Relaxed surfaces of Na3Fe5O9 (C2/c)

Miller indices refer to the conventional cell with roughly a = 13.4 Å, b = 12.1 Å, c = 5.3 Å, beta = 90.5°. A slab's termination, or an adsorbate's site, needn't be the most stable one. Unless it was free, the lattice is the bulk crystal's, which may come from another functional.

A (11-2) slab (50 Fe, 30 Na and 90 O atoms), relaxed in r2SCAN+U with the first 76 atoms held:
170
Lattice="9.0181 0 0 1.9016 18.6617 0 0 0 29.0264" pbc="T T F"
Fe 7.262 9.828 11.737
O 5.648 17.447 11.748
Fe 8.482 0.92 11.752
O 3.556 1.879 11.961
O 6.399 8.18 11.967
Fe 1.467 9.126 12.086
Fe 2.678 0.236 12.174
O 6.197 11.282 12.178
Na 7.907 17.643 12.279
O 6.591 1.332 12.429
O 9.075 15.668 12.514
Fe 1.786 16.392 12.559
Na 8.222 6.96 12.681
Fe 4.69 7.98 12.653
O 7.941 4.65 12.777
Fe 2.365 5.893 12.911
O 4.204 6.208 12.999
O 8.698 9.711 12.963
Na 5.155 15.541 12.999
O 9.396 12.635 13.121
O 10.5 18.133 13.233
O 0.397 1.991 13.269
O 1.464 7.521 13.362
Na 5.717 4.593 13.479
O 2.16 10.454 13.527
O 6.666 13.925 13.479
Fe 8.506 14.25 13.562
O 2.931 15.483 13.702
Fe 6.192 12.15 13.824
Na 2.655 13.169 13.795
Fe 9.087 3.735 13.906
O 1.79 4.477 13.96
O 2.398 0.13 14.063
Na 2.962 2.494 14.194
Fe 6.289 1.234 14.289
O 4.674 8.853 14.3
Fe 9.41 10.987 14.304
O 4.484 11.946 14.513
O 7.327 18.248 14.519
Fe 0.494 0.531 14.638
O 5.224 2.688 14.73
Fe 3.606 10.303 14.726
Na 6.933 9.049 14.831
O 7.519 11.399 14.981
O 8.101 7.073 15.066
Fe 0.812 7.797 15.111
Na 9.149 17.028 15.233
Fe 5.618 18.048 15.205
O 8.869 14.717 15.329
O 7.725 1.116 15.515
Fe 3.293 15.96 15.463
Na 4.181 6.946 15.551
O 5.132 16.275 15.551
O 8.422 4.04 15.673
O 9.526 9.538 15.785
O 1.325 12.058 15.821
O 2.392 17.588 15.914
O 5.693 5.33 16.031
Na 6.645 14.66 16.031
O 1.186 1.86 16.079
Fe 7.532 5.656 16.114
Na 1.681 4.575 16.347
O 1.958 6.889 16.254
Fe 5.218 3.556 16.376
Fe 10.015 13.802 16.458
O 2.718 14.544 16.512
O 3.325 10.198 16.615
Na 3.89 12.562 16.746
Fe 7.217 11.301 16.841
O 3.7 0.258 16.852
Fe 8.436 2.392 16.856
O 3.51 3.351 17.065
O 6.353 9.653 17.071
Fe 1.422 10.598 17.19
Fe 2.632 1.708 17.278
O 6.152 12.755 17.282
O 9.226 13.997 7.446
Fe 1.617 15.049 7.741
Na 5.447 14.236 8.088
O 9.469 10.965 8.153
O 10.385 16.759 8.299
O 6.656 12.347 8.417
Fe 8.569 12.554 8.42
O 3.053 14.093 8.438
Na 2.598 11.711 8.577
O 1.73 8.115 8.901
Fe 6.064 10.708 8.942
O 4.275 17.307 8.998
O 4.323 10.301 9.14
O 4.729 7.251 9.247
Na 3.067 0.814 9.278
Fe 8.324 18.226 9.306
Fe 9.484 9.541 9.365
O 7.33 16.695 9.357
Fe 3.544 8.513 9.523
O 5.321 0.975 9.652
Fe 2.529 17.491 9.683
Na 6.853 7.367 9.821
O 7.444 9.802 9.787
O 8.367 5.608 9.94
Fe 0.899 6.613 10.046
Fe 5.614 16.607 10.081
O 8.901 13.153 10.186
Na 9.062 15.463 10.215
Fe 3.401 14.393 10.284
O 5.217 14.776 10.392
Na 4.305 5.477 10.508
O 9.699 18.156 10.512
O 8.511 2.522 10.703
O 1.409 10.579 10.73
O 2.438 15.938 10.84
O 1.251 0.29 10.922
O 9.223 8.156 10.912
O 5.793 3.838 10.967
Fe 7.676 4.146 10.953
Na 6.752 13.241 11.05
O 2.039 5.551 11.077
Fe 5.314 2.076 11.217
O 2.794 12.996 11.307
Na 1.6 3.173 11.393
Fe 10.061 12.32 11.367
O 3.343 8.689 11.482
Na 3.881 10.965 11.606
Na 6.018 0.573 17.481
O 6.572 2.836 17.546
Na 8.297 8.369 17.686
O 9.007 17.21 17.693
Fe 10.756 17.887 17.662
Fe 4.591 9.482 17.84
O 7.859 5.988 17.941
Na 5.072 16.985 18.029
O 0.714 3.364 18.114
Fe 2.228 7.396 18.086
O 4.111 7.713 18.064
O 8.634 11.278 18.086
O 9.342 14.274 18.186
O 8.513 0.957 18.311
O 1.366 9.022 18.345
Na 5.595 6.07 18.541
O 2.076 12.091 18.471
O 6.603 15.434 18.621
Fe 8.419 15.818 18.739
Na 2.759 14.763 18.803
O 2.911 17.058 18.83
Fe 6.209 13.606 18.946
Fe 8.997 4.915 18.974
O 1.532 5.925 19.075
O 2.475 1.696 19.242
Na 3.034 4.159 19.212
Fe 9.307 12.672 19.278
O 4.529 10.611 19.381
Fe 6.354 3.021 19.482
Fe 0.435 2.001 19.611
O 4.486 13.525 19.641
Fe 3.422 12.037 19.73
O 5.16 4.277 19.761
Na 6.785 10.782 19.808
O 5.593 1.228 19.886
Fe 3.85 0.827 20.109
O 8.178 3.459 20.096
O 7.555 12.903 20.055
Na 9.226 18.498 20.531
O 8.8 16.074 20.585
Fe 3.253 17.641 20.602
O 5.17 17.828 20.586
O 1.558 13.381 20.692
O 0.442 0.58 20.889
Na 6.388 15.937 20.946
Fe 10.233 15.094 21.255
O 2.603 16.179 21.551

A (001) slab (40 Fe, 24 Na and 72 O atoms, net moment 2 μB), relaxed in r2SCAN+U with the first 60 atoms held:
136
Lattice="9.0181 0 0 1.9474 17.9308 0 0 0 25.4443" pbc="T T F"
O 0.351 1.132 10.818
O 1.325 10.097 10.818
O 3.325 8.088 11.05
O 4.299 17.053 11.05
O 7.896 3.821 11.103
O 8.869 12.786 11.103
O 6.353 7.436 11.331
O 7.327 16.401 11.331
Fe 6.243 0.116 11.581
Fe 2.319 4.974 11.586
Fe 7.217 9.081 11.581
Fe 3.293 13.94 11.586
Na 8.176 6.063 11.669
Fe 1.422 8.308 11.715
Na 9.149 15.029 11.669
Fe 2.395 17.274 11.715
Na 2.916 1.351 11.848
Na 5.671 3.567 11.76
O 4.159 5.251 11.76
Na 3.89 10.317 11.848
Na 6.645 12.532 11.76
O 5.132 14.217 11.76
Fe 9.042 2.622 11.925
Fe 4.644 7.049 11.932
Fe 10.015 11.588 11.925
Fe 5.618 16.014 11.932
O 1.744 3.318 12.188
O 2.718 12.284 12.188
O 5.178 1.384 12.417
O 6.152 10.349 12.417
O 1.419 6.407 12.481
O 2.392 15.372 12.481
O 8.652 8.62 12.722
O 9.626 17.585 12.722
O 1.14 0.206 13.474
O 2.114 9.172 13.474
O 8.377 2.412 13.706
O 9.35 11.378 13.706
O 4.628 7.416 13.759
O 5.602 16.382 13.759
O 8.056 5.493 13.987
O 9.029 14.458 13.987
Fe 5.173 1.748 14.242
Fe 0.766 6.173 14.237
Fe 6.146 10.713 14.242
Fe 1.74 15.139 14.237
Na 6.888 7.453 14.325
Na 7.861 16.418 14.325
Fe 8.39 0.496 14.371
O 5.647 3.547 14.416
Na 4.135 5.233 14.416
Fe 9.364 9.461 14.371
O 6.621 12.512 14.416
Na 5.109 14.198 14.416
Na 1.635 2.733 14.504
Na 2.609 11.698 14.504
Fe 7.486 3.835 14.588
Fe 3.56 8.685 14.581
Fe 8.46 12.801 14.588
Fe 4.534 17.65 14.581
O 9.169 7.758 7.904
O 2.667 17.24 8.397
O 8.425 2.271 8.503
O 2.3 9.301 8.453
O 9.344 11.329 8.465
O 5.662 16.343 8.496
O 4.782 7.437 8.636
O 9.32 14.533 8.644
O 8.161 5.384 8.707
Na 6.966 7.436 8.825
Fe 9.616 6.438 8.974
Fe 9.53 9.537 9.017
Na 2.615 11.629 8.957
Fe 1.853 15.479 9.043
Na 7.794 16.263 9.035
Fe 5.043 1.766 9.145
Na 1.553 2.921 9.054
Fe 6.329 10.852 9.133
Na 5.207 14.283 9.132
Fe 4.475 17.476 9.119
Fe 8.447 0.552 9.216
O 3.287 1.368 9.249
O 5.629 3.48 9.213
Fe 7.546 3.726 9.245
Na 4.222 5.357 9.177
Fe 3.746 8.692 9.242
O 6.747 12.603 9.175
Fe 8.661 12.87 9.21
O 4.621 10.386 9.475
O 6.416 0.637 9.698
O 1.86 5.235 9.703
O 2.97 14.145 9.733
O 7.528 9.607 9.771
O 9.377 7.6 10.313
O 10.154 16.669 10.321
O 3.46 1.353 14.759
O 4.425 10.313 14.796
O 6.505 0.695 15.134
O 1.867 4.986 15.12
O 7.516 9.647 15.075
O 2.913 13.983 15.06
O 9.621 7.747 15.292
O 10.398 16.628 15.338
O 0.67 1.054 15.851
O 7.79 3.578 16.44
O 8.792 12.706 16.433
O 3.29 8.245 16.484
O 4.353 17.077 16.463
O 6.545 7.459 16.869
Fe 3.19 13.896 16.921
O 7.435 16.414 16.921
Fe 2.327 17.166 16.893
Fe 6.283 0.287 17.028
Na 5.509 3.506 17.034
Fe 2.179 4.869 16.994
O 4.036 5.266 16.999
Fe 4.738 6.992 16.96
Fe 1.417 7.988 16.977
Fe 7.356 9.206 16.964
O 5.1 14.237 16.988
Fe 5.695 15.948 17.043
Na 2.96 1.448 17.108
Fe 8.93 2.241 17.117
Fe 9.939 11.379 17.117
Na 6.603 12.508 17.071
Na 9.183 14.906 17.081
Na 4.147 10.4 17.24
O 2.635 12.124 17.24
Na 8.079 5.763 17.261
O 9.379 9.545 17.36
O 1.476 3.206 17.508
O 5.097 1.434 17.633
O 2.32 15.414 17.641
O 8.11 0.524 17.746
O 1.196 6.335 17.736
O 6.297 10.428 17.654

A (11-2) slab (50 Fe, 30 Na and 90 O atoms), relaxed in r2SCAN+U with the first 65 atoms held:
170
Lattice="9.0181 0 0 1.9016 18.6617 0 0 0 28.0603" pbc="T T F"
O 5.224 2.688 11.694
Fe 3.606 10.303 11.69
Na 6.933 9.049 11.795
O 7.519 11.399 11.945
O 8.101 7.073 12.029
Fe 0.812 7.797 12.075
Na 9.149 17.028 12.196
Fe 5.618 18.048 12.168
O 8.869 14.717 12.292
Fe 3.293 15.96 12.427
O 7.725 1.116 12.478
Na 4.181 6.946 12.514
O 5.132 16.275 12.515
O 8.422 4.04 12.636
O 9.526 9.538 12.748
O 1.325 12.058 12.785
O 2.392 17.588 12.877
O 1.186 1.86 13.042
O 5.693 5.33 12.994
Na 6.645 14.66 12.994
Fe 7.532 5.656 13.077
O 1.958 6.889 13.217
Fe 5.218 3.556 13.339
Na 1.681 4.575 13.31
Fe 10.015 13.802 13.421
O 2.718 14.544 13.476
O 3.325 10.198 13.578
Na 3.89 12.562 13.709
O 3.7 0.258 13.815
Fe 8.436 2.392 13.819
Fe 7.217 11.301 13.805
O 3.51 3.351 14.029
O 6.353 9.653 14.034
Fe 2.632 1.708 14.242
Fe 1.422 10.598 14.153
O 6.152 12.755 14.246
Na 5.96 0.454 14.347
O 6.545 2.804 14.497
O 9.029 17.141 14.581
Fe 10.758 17.864 14.627
Na 8.176 8.433 14.748
Fe 4.644 9.453 14.72
O 7.896 6.123 14.844
Fe 2.319 7.366 14.979
O 8.652 11.184 15.03
O 4.159 7.681 15.067
Na 5.109 17.013 15.066
O 9.35 14.108 15.188
O 8.553 0.944 15.3
O 9.369 3.464 15.337
O 1.419 8.994 15.429
Na 5.671 6.066 15.546
O 6.621 15.397 15.546
O 2.114 11.927 15.594
Fe 8.46 15.723 15.629
O 2.886 16.956 15.769
Fe 6.146 13.623 15.891
Na 2.609 14.642 15.862
Fe 9.042 5.208 15.973
O 1.744 5.95 16.028
O 2.352 1.603 16.131
Na 2.916 3.967 16.261
Fe 6.243 2.707 16.357
O 4.628 10.325 16.367
Fe 9.364 12.46 16.371
Na 4.421 5.515 7.549
O 8.609 2.175 7.613
Na 1.66 3.077 7.741
O 5.63 3.667 7.816
O 9.521 10.061 8.02
O 2.287 5.178 8.125
Na 4.42 10.959 8.112
O 2.82 12.471 8.304
Fe 4.886 2.045 8.43
Fe 7.315 3.214 8.39
O 2.698 18.01 8.431
O 3.383 8.839 8.542
O 3.131 1.581 8.602
Fe 1.327 11.679 8.689
O 6.524 8.25 8.813
Fe 7.679 9.751 8.822
O 5.708 17.279 8.837
Fe 8.662 0.833 8.908
O 6.504 11.146 9.105
Fe 4.473 18.497 9.054
Fe 1.672 9.023 9.234
O 6.591 1.436 9.293
Na 7.824 17.466 9.315
Fe 4.784 8.092 9.522
O 9.261 15.668 9.461
Fe 1.824 16.623 9.568
O 7.875 4.443 9.681
Na 8.147 6.794 9.689
Fe 2.46 5.802 9.755
O 4.279 6.283 9.855
Na 5.189 15.442 9.913
O 9.379 12.583 10.067
O 0.443 1.952 10.305
O 1.469 7.392 10.282
O 8.689 9.413 10.343
O 10.149 18.195 10.425
Na 5.68 4.652 10.54
O 2.107 10.511 10.453
Na 2.799 13.235 10.535
O 6.726 13.929 10.517
Fe 8.57 14.256 10.475
O 2.965 15.599 10.614
Fe 6.264 12.132 10.661
Na 2.89 2.385 10.922
Fe 9.128 3.733 10.877
O 1.807 4.499 10.917
O 2.349 0.049 11.013
Fe 6.323 1.226 11.23
O 4.66 8.847 11.245
Fe 9.341 10.986 11.355
O 4.549 11.889 11.4
O 7.317 18.292 11.483
Fe 0.508 0.505 11.685
Fe 0.49 2.002 16.641
O 4.455 13.373 16.596
O 5.318 1.113 16.66
O 5.194 4.174 16.825
Fe 3.525 11.787 16.823
Na 6.953 10.64 17.119
O 7.519 12.946 17.069
O 8.072 8.489 17.185
Fe 9.787 9.278 17.18
Fe 3.599 0.879 17.384
O 8.805 16.081 17.446
Na 4.177 8.367 17.521
O 5.035 17.745 17.546
Na 8.989 18.458 17.523
O 7.73 2.531 17.59
Fe 3.194 17.416 17.577
O 1.67 13.458 17.676
O 1.106 3.72 17.752
O 8.311 5.679 17.764
O 9.435 11.027 17.822
O 0.476 0.442 17.994
Na 6.589 16.248 18.14
O 5.619 6.728 18.231
Na 1.723 6.191 18.344
Fe 7.378 7.215 18.275
O 1.989 8.552 18.394
Fe 9.937 15.053 18.492
Fe 5.103 4.881 18.555
O 2.501 16.015 18.604
Na 3.951 14.225 18.745
Fe 8.247 3.946 18.769
O 3.27 11.506 18.784
O 3.371 1.892 18.933
Fe 7.274 13.183 18.988
Fe 10.252 12.181 19.137
Fe 2.192 3.269 19.233
O 6.071 14.419 19.235
O 3.36 4.774 19.257
O 6.7 11.448 19.443
Fe 8.614 1.25 19.456
O 6.516 4.168 19.556
Fe 4.972 10.911 19.641
O 9.06 13.676 19.604
Fe 2.553 9.785 19.695
O 7.079 0.517 19.775
O 7.47 7.93 19.818
Na 5.49 2.046 19.913
O 0.399 2.902 20.04
O 4.229 9.297 20.278
Na 8.217 10.015 20.251
Na 5.375 7.428 20.513
O 1.261 10.843 20.487

A (11-2) slab (50 Fe, 30 Na and 90 O atoms, net moment 0.2 μB), relaxed in r2SCAN+U with the first 65 atoms held:
170
Lattice="9.0181 0 0 1.9016 18.6617 0 0 0 28.0603" pbc="T T F"
O 5.224 2.688 11.694
Fe 3.606 10.303 11.69
Na 6.933 9.049 11.795
O 7.519 11.399 11.945
O 8.101 7.073 12.029
Fe 0.812 7.797 12.075
Na 9.149 17.028 12.196
Fe 5.618 18.048 12.168
O 8.869 14.717 12.292
Fe 3.293 15.96 12.427
O 7.725 1.116 12.478
Na 4.181 6.946 12.514
O 5.132 16.275 12.515
O 8.422 4.04 12.636
O 9.526 9.538 12.748
O 1.325 12.058 12.785
O 2.392 17.588 12.877
O 1.186 1.86 13.042
O 5.693 5.33 12.994
Na 6.645 14.66 12.994
Fe 7.532 5.656 13.077
O 1.958 6.889 13.217
Fe 5.218 3.556 13.339
Na 1.681 4.575 13.31
Fe 10.015 13.802 13.421
O 2.718 14.544 13.476
O 3.325 10.198 13.578
Na 3.89 12.562 13.709
O 3.7 0.258 13.815
Fe 8.436 2.392 13.819
Fe 7.217 11.301 13.805
O 3.51 3.351 14.029
O 6.353 9.653 14.034
Fe 2.632 1.708 14.242
Fe 1.422 10.598 14.153
O 6.152 12.755 14.246
Na 5.96 0.454 14.347
O 6.545 2.804 14.497
O 9.029 17.141 14.581
Fe 10.758 17.864 14.627
Na 8.176 8.433 14.748
Fe 4.644 9.453 14.72
O 7.896 6.123 14.844
Fe 2.319 7.366 14.979
O 8.652 11.184 15.03
O 4.159 7.681 15.067
Na 5.109 17.013 15.066
O 9.35 14.108 15.188
O 8.553 0.944 15.3
O 9.369 3.464 15.337
O 1.419 8.994 15.429
Na 5.671 6.066 15.546
O 6.621 15.397 15.546
O 2.114 11.927 15.594
Fe 8.46 15.723 15.629
O 2.886 16.956 15.769
Fe 6.146 13.623 15.891
Na 2.609 14.642 15.862
Fe 9.042 5.208 15.973
O 1.744 5.95 16.028
O 2.352 1.603 16.131
Na 2.916 3.967 16.261
Fe 6.243 2.707 16.357
O 4.628 10.325 16.367
Fe 9.364 12.46 16.371
O 8.607 2.173 7.615
Na 4.422 5.516 7.55
Na 1.657 3.08 7.751
O 5.629 3.662 7.808
O 9.523 10.064 8.021
O 2.288 5.18 8.123
Na 4.422 10.958 8.109
O 2.819 12.473 8.307
Fe 4.886 2.044 8.428
Fe 7.314 3.214 8.39
O 2.7 18.012 8.433
O 3.385 8.84 8.539
O 3.133 1.582 8.605
Fe 1.331 11.675 8.696
O 6.525 8.251 8.812
Fe 7.678 9.753 8.822
O 5.708 17.282 8.839
Fe 8.662 0.833 8.91
O 6.504 11.148 9.103
Fe 4.472 18.499 9.058
Fe 1.674 9.02 9.233
O 6.586 1.438 9.292
Na 7.826 17.466 9.318
Fe 4.785 8.092 9.521
O 9.262 15.668 9.461
Fe 1.824 16.623 9.568
O 7.874 4.442 9.68
Na 8.147 6.795 9.691
Fe 2.461 5.802 9.754
O 4.281 6.283 9.854
Na 5.191 15.444 9.92
O 9.382 12.583 10.067
O 0.443 1.952 10.305
O 1.468 7.393 10.279
O 8.688 9.416 10.342
O 2.107 10.512 10.45
O 10.147 18.195 10.423
Na 2.799 13.236 10.541
O 6.727 13.929 10.515
Fe 8.571 14.256 10.475
Na 5.684 4.659 10.552
O 2.966 15.599 10.613
Fe 6.264 12.132 10.661
Na 2.889 2.387 10.933
Fe 9.127 3.734 10.879
O 1.806 4.498 10.915
O 2.348 0.048 11.012
Fe 6.322 1.227 11.232
O 4.66 8.848 11.242
Fe 9.341 10.985 11.358
O 4.549 11.89 11.399
O 7.317 18.291 11.481
Fe 0.507 0.507 11.689
Fe 0.495 2.008 16.645
O 4.456 13.372 16.599
O 5.317 1.11 16.651
O 5.192 4.168 16.815
Fe 3.526 11.782 16.822
Na 6.946 10.628 17.107
O 7.514 12.947 17.072
O 8.047 8.522 17.151
Fe 9.76 9.274 17.176
Fe 3.601 0.877 17.384
O 8.805 16.08 17.445
Na 4.16 8.352 17.51
O 5.035 17.739 17.544
Na 8.986 18.457 17.504
O 7.727 2.523 17.603
Fe 3.194 17.418 17.579
O 1.118 3.679 17.738
O 1.67 13.461 17.681
O 8.343 5.663 17.774
O 9.435 11.038 17.819
O 0.467 0.436 17.992
O 5.589 6.735 18.205
Na 6.596 16.255 18.151
Fe 7.383 7.22 18.279
Na 1.708 6.194 18.357
O 1.976 8.558 18.39
Fe 5.091 4.905 18.54
Fe 9.94 15.058 18.492
O 2.507 16.009 18.604
Na 3.957 14.22 18.743
Fe 8.234 3.967 18.774
O 3.272 11.507 18.782
O 3.367 1.873 18.938
Fe 7.281 13.169 18.987
Fe 10.256 12.177 19.131
Fe 2.19 3.256 19.231
O 3.347 4.761 19.244
O 6.089 14.406 19.239
Fe 8.577 1.279 19.416
O 6.695 11.45 19.445
O 6.502 4.175 19.545
Fe 4.966 10.905 19.643
O 9.051 13.671 19.597
Fe 2.544 9.776 19.692
O 7.061 0.515 19.756
Na 5.481 2.063 19.911
O 7.526 7.887 19.875
O 0.385 2.91 20.031
O 4.221 9.299 20.28
Na 8.216 9.982 20.261
Na 5.416 7.439 20.511
O 1.258 10.851 20.481
